Relaxed structures: Fd-3m HfMo2(111) on Pn-3m SiC2N4(111)

3 cells of HfMo2(111) on 1 of SiC2N4(111), with [11-2] along [10-1]; the film is strained by +1.7% and +1.7% in the plane and −1.8% along its normal. The learned potential PET-MAD placed the film on the substrate, for up to three pairs of terminations. DFT then relaxed up to 6 Å on each side of the interface, with the rest of the substrate held and the rest of the film rigid, and the same atoms of each slab alone.

The interface (20 C, 18 Hf, 36 Mo, 40 N and 10 Si atoms), relaxed in r2SCAN+rVV10:
124
Lattice="9.3895 0 0 -4.6948 8.1316 0 0 0 43.2" pbc="T T F"
N 8.793 0.703 7.467
C 9.077 0.356 8.562
N -1.151 3.871 8.703
N 6.001 3.001 8.784
C 7.084 3.463 8.766
N 1.425 5.08 8.918
Si -0.212 5.194 8.938
N -0.926 6.671 8.94
N 3.278 3.529 8.985
C 2.34 4.25 8.964
C -0.659 7.87 9.04
N 4.189 0.91 9.096
Si 4.546 2.525 9.535
N -4.589 8.114 9.701
N 4.724 2.707 11.152
Si 0.005 -0.001 11.335
N -0.004 1.574 11.972
N -3.327 7.349 11.977
N 3.327 7.348 11.967
C 0 2.711 12.349
C 4.695 2.711 12.349
C -2.347 6.776 12.349
C 2.347 6.776 12.349
N 0 3.844 12.75
N -1.366 6.21 12.75
N 1.366 6.21 12.75
Si 0 5.421 13.308
N 4.695 2.711 13.551
N 0 5.421 14.981
Si 4.695 2.711 15.224
N 3.329 1.922 15.782
N 6.061 1.922 15.782
N 4.695 4.288 15.782
C 2.347 1.355 16.183
C 7.042 1.355 16.183
C 0 5.421 16.183
C 4.695 5.421 16.183
N 1.366 0.789 16.583
N 8.024 0.789 16.583
N 4.695 6.554 16.583
Si 0 0 17.141
N 0 5.421 17.385
N 0 0 18.814
Si 0 5.421 19.058
N -1.366 4.632 19.615
N 1.366 4.632 19.615
N 0 6.998 19.615
C 0 0 20.016
C 4.695 0 20.016
C -2.347 4.066 20.016
C 2.347 4.066 20.016
N 4.683 1.144 20.375
N 6.061 3.519 20.448
N 3.316 3.52 20.488
Si 4.702 2.696 21.036
N 9.284 0.035 21.215
C 0.218 3.636 22.386
N 0.047 4.841 22.423
N 0.438 2.457 22.64
Si 0.15 0.757 22.703
N 4.738 2.472 22.729
N 1.383 7.577 23.319
Si 0.242 6.249 23.459
N -3.346 8.034 23.529
N -1.166 7.103 23.648
C 2.703 0.004 23.841
N 8.264 0.409 23.771
C 4.6 3.256 23.834
C 2.689 7.482 23.799
N 4.707 4.585 24.028
Hf 4.703 1.066 24.38
Hf 4.708 6.554 24.643
Hf 0.19 3.788 24.844
Mo 1.786 1.151 25.302
Mo 6.407 3.811 25.258
Mo 1.766 6.435 25.311
Hf 7.998 1.088 25.838
Hf 3.365 3.783 25.756
Hf -1.379 6.515 25.83
Mo 5.687 2.429 27.3
Mo 5.69 5.172 27.347
Mo 3.367 1.088 27.352
Mo 0.969 2.435 27.39
Mo -1.378 3.806 27.375
Mo 0.973 5.123 27.436
Mo 3.344 6.488 27.391
Mo 0.972 7.833 27.358
Mo -3.729 7.888 27.359
Hf 8.024 1.08 28.977
Hf 3.359 3.777 28.969
Hf -1.365 6.51 28.976
Mo 4.909 1.082 29.488
Mo 0.198 3.78 29.513
Mo 4.909 6.503 29.507
Hf 1.772 1.079 30.051
Hf 6.467 3.789 30.051
Hf 1.772 6.5 30.051
Mo 6.467 1.075 31.645
Mo -0.576 2.431 31.643
Mo 4.122 2.428 31.646
Mo 1.773 3.785 31.645
Mo -0.573 5.138 31.646
Mo 4.119 5.141 31.643
Mo -2.922 6.496 31.645
Mo 4.122 7.849 31.646
Mo -0.576 7.852 31.643
Hf 1.773 1.077 33.223
Hf 6.467 3.787 33.223
Hf 1.772 6.498 33.223
Mo 8.034 1.075 33.762
Mo 3.339 3.786 33.762
Mo -1.355 6.496 33.762
Hf 4.901 1.077 34.336
Hf 0.207 3.787 34.336
Hf 4.901 6.498 34.336
Mo 0.27 1.071 35.772
Mo 2.526 2.38 35.766
Mo 7.216 2.473 35.766
Mo 4.965 3.781 35.772
Mo -2.169 5.09 35.766
Mo 2.521 5.184 35.766
Mo 0.27 6.492 35.772
Mo 2.526 7.801 35.766
Mo -2.174 7.894 35.766

The strained slab of Fd-3m HfMo2(111) alone (18 Hf and 36 Mo atoms), relaxed in r2SCAN+rVV10:
54
Lattice="9.3895 0 0 -4.6948 8.1316 0 0 0 24" pbc="T T F"
Hf 4.89 1.147 6.566
Hf 0.196 3.858 6.566
Hf 4.89 6.568 6.566
Mo 1.739 1.111 7.038
Mo 6.434 3.822 7.038
Mo 1.739 6.532 7.038
Hf 8.011 1.132 7.517
Hf 3.316 3.842 7.517
Hf -1.379 6.553 7.517
Mo 3.323 1.132 9.026
Mo 0.966 2.493 9.026
Mo 5.66 2.481 9.032
Mo -1.372 3.843 9.026
Mo 0.965 5.192 9.032
Mo 5.66 5.204 9.026
Mo 3.323 6.553 9.026
Mo -3.729 7.902 9.032
Mo 0.966 7.914 9.026
Hf 8.008 1.127 10.632
Hf 3.314 3.838 10.632
Hf -1.381 6.548 10.632
Mo 4.877 1.123 11.133
Mo 0.182 3.834 11.133
Mo 4.877 6.544 11.133
Hf 1.749 1.131 11.693
Hf 6.444 3.842 11.693
Hf 1.75 6.552 11.693
Mo 6.445 1.127 13.287
Mo -0.598 2.483 13.285
Mo 4.099 2.48 13.288
Mo 1.75 3.838 13.287
Mo -0.596 5.191 13.288
Mo 4.096 5.193 13.285
Mo -2.945 6.548 13.287
Mo -0.598 7.904 13.285
Mo 4.099 7.901 13.288
Hf 1.75 1.129 14.865
Hf 6.444 3.839 14.865
Hf 1.75 6.55 14.865
Mo 8.012 1.127 15.404
Mo 3.317 3.838 15.404
Mo -1.378 6.548 15.404
Hf 4.879 1.129 15.978
Hf 0.184 3.84 15.978
Hf 4.879 6.55 15.978
Mo 0.248 1.123 17.414
Mo 2.503 2.432 17.408
Mo 7.193 2.526 17.408
Mo 4.942 3.834 17.414
Mo -2.192 5.143 17.408
Mo 2.498 5.236 17.408
Mo 0.248 6.544 17.414
Mo -2.196 7.947 17.408
Mo 2.503 7.853 17.408

The interface (20 C, 18 Hf, 36 Mo, 40 N and 10 Si atoms), relaxed in r2SCAN+rVV10:
124
Lattice="9.3895 0 0 -4.6948 8.1316 0 0 0 43.2" pbc="T T F"
N 8.793 0.703 6.592
C 9.077 0.356 7.688
N -1.151 3.871 7.828
N 6.001 3.001 7.909
C 7.084 3.463 7.892
N 1.425 5.08 8.043
N 3.278 3.529 8.111
C 2.34 4.25 8.09
Si -0.212 5.194 8.064
N -0.926 6.671 8.065
N 4.189 0.91 8.221
C -0.659 7.87 8.165
Si 4.546 2.525 8.66
N -4.589 8.114 8.827
N 4.724 2.707 10.277
Si 0.005 -0.001 10.46
N -0.004 1.574 11.097
N -3.327 7.349 11.103
N 3.327 7.348 11.092
C 0 2.711 11.475
C 4.695 2.711 11.475
C -2.347 6.776 11.475
C 2.347 6.776 11.475
N 0 3.844 11.875
N -1.366 6.21 11.875
N 1.366 6.21 11.875
Si 0 5.421 12.433
N 4.695 2.711 12.677
N 0 5.421 14.106
Si 4.695 2.711 14.35
N 3.329 1.922 14.907
N 6.061 1.922 14.907
N 4.695 4.288 14.907
C 2.347 1.355 15.308
C 7.042 1.355 15.308
C 0 5.421 15.308
C 4.695 5.421 15.308
N 1.366 0.789 15.709
N 8.024 0.789 15.709
N 4.695 6.554 15.709
Si 0 0 16.266
N 0 5.421 16.51
N 0 0 17.939
Si 0 5.421 18.183
N -1.366 4.632 18.741
N 1.366 4.632 18.741
N 0 6.998 18.741
C 0 0 19.141
C 4.695 0 19.141
C -2.347 4.066 19.141
C 2.347 4.066 19.141
N 3.346 3.493 19.484
N 4.704 1.114 19.602
N 6.084 3.489 19.596
Si 4.683 2.715 20.111
N -4.526 8.039 20.331
N -0.031 2.411 21.696
Si -0.017 0.723 21.783
N 4.505 2.764 21.817
C -0.974 3.01 22.227
N 7.939 0.204 22.476
C 2.65 7.272 22.609
C -2.43 7.472 22.58
N 1.42 0.266 22.686
N -1.889 3.596 22.739
N -1.556 6.66 22.708
N 2.01 6.257 22.783
C 4.559 3.012 22.985
N 4.671 3.236 24.206
Si -1.222 6.169 24.464
Hf 6.776 3.543 24.685
Hf 1.672 6.061 24.823
Hf 1.731 0.564 24.904
Mo 4.172 2.038 26.068
Mo 4.176 4.67 26.1
Mo 6.604 0.679 26.233
Mo -0.506 1.969 26.272
Mo 1.746 3.318 26.283
Mo -0.401 4.643 26.322
Mo -2.968 6.101 26.322
Mo 4.168 7.33 26.269
Mo -0.448 7.663 26.332
Hf 6.521 3.358 27.823
Hf 1.844 0.668 27.912
Hf 1.859 6.071 27.884
Mo 3.416 3.371 28.332
Mo -1.281 6.088 28.321
Mo 8.095 0.636 28.396
Hf 4.973 0.679 28.903
Hf 0.287 3.351 28.937
Hf 4.95 6.048 28.905
Mo 0.276 0.654 30.511
Mo 2.624 2.011 30.511
Mo 7.319 2.009 30.511
Mo 4.971 3.365 30.511
Mo -2.071 4.721 30.511
Mo 2.624 4.719 30.511
Mo 0.276 6.075 30.511
Mo -2.071 7.43 30.511
Mo 2.624 7.432 30.511
Hf 4.973 0.655 32.1
Hf 0.278 3.366 32.1
Hf 4.973 6.076 32.1
Mo 1.843 0.656 32.651
Mo 6.538 3.366 32.651
Mo 1.843 6.077 32.651
Hf 8.1 0.657 33.162
Hf 3.406 3.368 33.162
Hf -1.289 6.078 33.162
Mo 3.391 0.657 34.778
Mo 1.068 1.998 34.782
Mo 5.76 2.025 34.781
Mo -1.303 3.368 34.778
Mo 1.066 4.735 34.781
Mo 5.763 4.708 34.782
Mo 3.391 6.078 34.778
Mo -3.629 7.446 34.781
Mo 1.068 7.418 34.782
Hf 8.1 0.66 36.209
Hf 3.405 3.371 36.209
Hf -1.289 6.081 36.209
Mo 4.966 0.66 36.661
Mo 0.271 3.37 36.661
Mo 4.966 6.081 36.661

The strained slab of Fd-3m HfMo2(111) alone (18 Hf and 36 Mo atoms), relaxed in r2SCAN+rVV10:
54
Lattice="9.3895 0 0 -4.6948 8.1316 0 0 0 25.6" pbc="T T F"
Hf 1.82 0.657 6.923
Hf 6.507 3.361 6.923
Hf 1.837 6.067 6.927
Mo 6.481 0.666 8.26
Mo 4.207 1.969 8.256
Mo -0.493 2.063 8.273
Mo 1.783 3.373 8.261
Mo -0.497 4.693 8.253
Mo 4.202 4.764 8.282
Mo -2.912 6.087 8.253
Mo 4.206 7.402 8.258
Mo -0.498 7.472 8.274
Hf 1.828 0.657 9.885
Hf 6.525 3.369 9.886
Hf 1.827 6.08 9.888
Mo 8.089 0.663 10.379
Mo 3.396 3.372 10.379
Mo -1.3 6.083 10.383
Hf 4.958 0.659 10.924
Hf 0.264 3.37 10.924
Hf 4.959 6.081 10.925
Mo 0.268 0.666 12.531
Mo 2.616 2.023 12.53
Mo 7.31 2.021 12.531
Mo 4.963 3.377 12.531
Mo -2.079 4.734 12.53
Mo 2.615 4.732 12.531
Mo 0.268 6.087 12.531
Mo -2.079 7.442 12.531
Mo 2.616 7.444 12.53
Hf 4.965 0.668 14.119
Hf 0.27 3.378 14.119
Hf 4.965 6.089 14.119
Mo 1.835 0.668 14.671
Mo 6.529 3.379 14.671
Mo 1.835 6.089 14.671
Hf 8.092 0.67 15.181
Hf 3.397 3.38 15.181
Hf -1.297 6.091 15.181
Mo 3.383 0.669 16.797
Mo 1.06 2.01 16.802
Mo 5.752 2.037 16.8
Mo -1.312 3.38 16.797
Mo 1.057 4.747 16.8
Mo 5.755 4.72 16.802
Mo 3.383 6.09 16.797
Mo 1.06 7.431 16.802
Mo -3.638 7.458 16.8
Hf 8.092 0.673 18.228
Hf 3.397 3.383 18.228
Hf -1.298 6.094 18.228
Mo 4.958 0.672 18.681
Mo 0.263 3.383 18.681
Mo 4.958 6.093 18.681

The interface (20 C, 18 Hf, 36 Mo, 40 N and 10 Si atoms), relaxed in r2SCAN+rVV10:
124
Lattice="9.3895 0 0 -4.6948 8.1316 0 0 0 43.2" pbc="T T F"
N 8.793 0.703 6.976
C 9.077 0.356 8.071
N -1.151 3.871 8.211
N 6.001 3.001 8.293
C 7.084 3.463 8.275
N 1.425 5.08 8.427
Si -0.212 5.194 8.447
N -0.926 6.671 8.449
N 3.278 3.529 8.494
C 2.34 4.25 8.473
C -0.659 7.87 8.549
N 4.189 0.91 8.605
Si 4.546 2.525 9.044
N -4.589 8.114 9.21
N 4.724 2.707 10.661
Si 0.005 -0.001 10.844
N -0.004 1.574 11.481
N -3.327 7.349 11.486
N 3.327 7.348 11.476
C 0 2.711 11.858
C 4.695 2.711 11.858
C -2.347 6.776 11.858
C 2.347 6.776 11.858
N 0 3.844 12.259
N -1.366 6.21 12.259
N 1.366 6.21 12.259
Si 0 5.421 12.817
N 4.695 2.711 13.06
N 0 5.421 14.49
Si 4.695 2.711 14.733
N 3.329 1.922 15.291
N 6.061 1.922 15.291
N 4.695 4.288 15.291
C 2.347 1.355 15.692
C 7.042 1.355 15.692
C 0 5.421 15.692
C 4.695 5.421 15.692
N 1.366 0.789 16.092
N 8.024 0.789 16.092
N 4.695 6.554 16.092
Si 0 0 16.65
N 0 5.421 16.893
N 0 0 18.323
Si 0 5.421 18.567
N -1.366 4.632 19.124
N 1.366 4.632 19.124
N 0 6.998 19.124
C 0 0 19.525
C 4.695 0 19.525
C -2.347 4.066 19.525
C 2.347 4.066 19.525
N 6.052 3.432 19.754
N 3.32 3.462 19.873
N 4.687 1.106 20
Si 4.707 2.73 20.468
N 4.695 8.094 20.739
N 2.674 6.574 21.988
N 4.813 3.096 22.088
N -2.03 5.179 22.154
Si 4.134 7.436 22.181
C -3.046 5.749 22.435
C 1.68 6.024 22.405
N 0.66 5.491 22.805
N 5.318 6.328 22.86
N -0.358 2.874 23.013
Si -0.759 4.56 23.244
C 4.724 2.799 23.288
N 8.594 0.473 23.419
C -0.416 1.747 23.645
N 4.293 1.776 24.047
Mo 5.184 5.835 25.103
Mo 0.458 3.01 25.178
Mo 0.558 5.93 25.211
Mo 2.684 7.351 25.225
Mo 0.375 0.369 25.307
Mo 5.169 3.411 25.291
Mo 5.143 0.494 25.369
Mo 2.676 1.886 25.393
Mo -1.926 4.622 25.493
Hf 2.775 4.578 26.721
Hf 7.469 1.836 26.84
Hf -1.928 7.278 26.798
Mo -0.297 4.559 27.34
Mo 4.297 7.238 27.345
Mo 4.287 1.811 27.384
Hf 1.18 1.818 27.937
Hf 1.212 7.248 27.911
Hf 5.856 4.568 27.966
Mo 3.519 0.455 29.536
Mo 8.22 0.484 29.533
Mo 5.882 1.843 29.506
Mo -1.155 3.188 29.521
Mo 3.536 3.194 29.521
Mo 1.189 4.539 29.495
Mo -1.163 5.894 29.523
Mo 3.524 5.891 29.501
Mo -3.511 7.245 29.506
Hf 1.185 1.829 31.14
Hf 5.88 4.539 31.14
Hf 1.185 7.25 31.14
Mo 7.446 1.829 31.673
Mo 2.751 4.539 31.673
Mo -1.944 7.25 31.673
Hf 4.315 1.832 32.179
Hf -0.379 4.543 32.179
Hf 4.315 7.253 32.179
Mo 1.973 0.468 33.779
Mo 6.666 0.476 33.776
Mo -0.38 1.828 33.781
Mo 1.971 3.186 33.776
Mo 6.668 3.179 33.779
Mo 4.315 4.539 33.781
Mo -2.724 5.897 33.776
Mo 1.973 5.889 33.779
Mo -0.38 7.249 33.781
Hf 4.316 1.83 35.33
Hf -0.378 4.54 35.33
Hf 4.316 7.251 35.33
Mo 1.183 1.829 35.819
Mo 5.878 4.539 35.819
Mo 1.183 7.25 35.819
Hf 7.436 1.833 36.239
Hf 2.741 4.543 36.239
Hf -1.954 7.254 36.239

The strained slab of Fd-3m HfMo2(111) alone (18 Hf and 36 Mo atoms), relaxed in r2SCAN+rVV10:
54
Lattice="9.3895 0 0 -4.6948 8.1316 0 0 0 24" pbc="T T F"
Mo 5.165 0.258 6.479
Mo 0.473 0.646 6.484
Mo -2.209 4.522 6.478
Mo 5.162 5.963 6.642
Mo 2.735 7.369 6.642
Mo 2.711 1.671 6.681
Mo 0.237 3.099 6.682
Mo 5.238 3.119 6.669
Mo 0.232 6.011 6.666
Hf 2.723 4.546 7.947
Hf 7.406 1.82 8.076
Hf -1.98 7.24 8.075
Mo 4.291 1.818 8.616
Mo -0.425 4.54 8.616
Mo 4.287 7.255 8.619
Hf 1.161 1.842 9.161
Hf 5.843 4.538 9.173
Hf 1.156 7.244 9.172
Mo 3.509 0.46 10.761
Mo 8.203 0.482 10.768
Mo 5.847 1.823 10.766
Mo -1.21 3.184 10.762
Mo 3.496 3.204 10.762
Mo 1.172 4.546 10.762
Mo -1.197 5.891 10.766
Mo 3.497 5.887 10.761
Mo -3.537 7.26 10.768
Hf 1.155 1.83 12.391
Hf 5.849 4.54 12.391
Hf 1.155 7.251 12.391
Mo 7.415 1.83 12.925
Mo 2.72 4.54 12.925
Mo -1.974 7.251 12.925
Hf 4.285 1.833 13.43
Hf -0.41 4.544 13.43
Hf 4.285 7.254 13.43
Mo 1.942 0.469 15.03
Mo 6.635 0.477 15.027
Mo -0.41 1.829 15.032
Mo 1.941 3.187 15.027
Mo 6.637 3.18 15.03
Mo 4.284 4.54 15.032
Mo -2.754 5.898 15.027
Mo 1.942 5.891 15.03
Mo -0.41 7.25 15.032
Hf 4.286 1.831 16.581
Hf -0.409 4.541 16.581
Hf 4.286 7.252 16.581
Mo 1.152 1.83 17.07
Mo 5.847 4.54 17.07
Mo 1.152 7.251 17.07
Hf 7.405 1.834 17.49
Hf 2.71 4.545 17.49
Hf -1.984 7.255 17.49
